Relaxed surfaces of PZrAs (P4/nmm)

Miller indices refer to the conventional cell with roughly a = 3.6 Å, c = 8.1 Å. A slab's termination, or an adsorbate's site, needn't be the most stable one. Unless it was free, the lattice is the bulk crystal's, which may come from another functional.

A (001) slab (2 As, 2 P and 2 Zr atoms), relaxed in RPBE:
6
Lattice="3.6656 0 0 0 3.6656 0 0 0 21.2655" pbc="T T F"
As 0 1.833 7.518
Zr 1.833 0 8.557
P 0 0 10.633
P 1.833 1.833 10.633
Zr 0 1.833 12.709
As 1.833 0 13.747

A (001) slab with H added as an adsorbate (4 As, 1 H, 4 P and 4 Zr atoms), relaxed in RPBE with the first 8 atoms held:
13
Lattice="3.6656 3.6656 0 -3.6656 3.6656 0 0 0 21.2655" pbc="T T F"
As 0 1.833 6.268
As 0 5.498 6.268
Zr -1.833 3.666 7.307
Zr 1.833 3.666 7.307
P 0 0 9.383
P -1.833 1.833 9.383
P 1.833 1.833 9.383
P 0 3.666 9.383
Zr 0 1.833 11.421
Zr 0 5.499 11.42
As -1.833 3.666 12.444
As 1.833 3.666 12.539
H -1.835 3.668 13.964

A (001) slab with OH added as an adsorbate (4 As, 1 H, 1 O, 4 P and 4 Zr atoms), relaxed in RPBE with the first 8 atoms held:
14
Lattice="3.6656 3.6656 0 -3.6656 3.6656 0 0 0 21.2655" pbc="T T F"
As 0 1.833 6.268
As 0 5.498 6.268
Zr -1.833 3.666 7.307
Zr 1.833 3.666 7.307
P 0 0 9.383
P -1.833 1.833 9.383
P 1.833 1.833 9.383
P 0 3.666 9.383
Zr 0.001 1.832 11.422
Zr 0.001 5.499 11.422
As -1.829 3.666 12.41
As 1.826 3.666 12.559
O -1.906 3.666 14.253
H -0.991 3.666 14.588

A (001) slab with OH added as an adsorbate (4 As, 1 H, 1 O, 4 P and 4 Zr atoms), relaxed in RPBE with the first 8 atoms held:
14
Lattice="3.6656 3.6656 0 -3.6656 3.6656 0 0 0 21.2655" pbc="T T F"
As 0 1.833 6.268
As 0 5.498 6.268
Zr -1.833 3.666 7.307
Zr 1.833 3.666 7.307
P 0 0 9.383
P -1.833 1.833 9.383
P 1.833 1.833 9.383
P 0 3.666 9.383
Zr 0.083 1.798 11.438
Zr 0.083 5.533 11.438
O -2.626 3.666 12.111
H -1.685 3.666 12.498
As 1.862 3.666 12.566
As -0.156 3.666 13.748
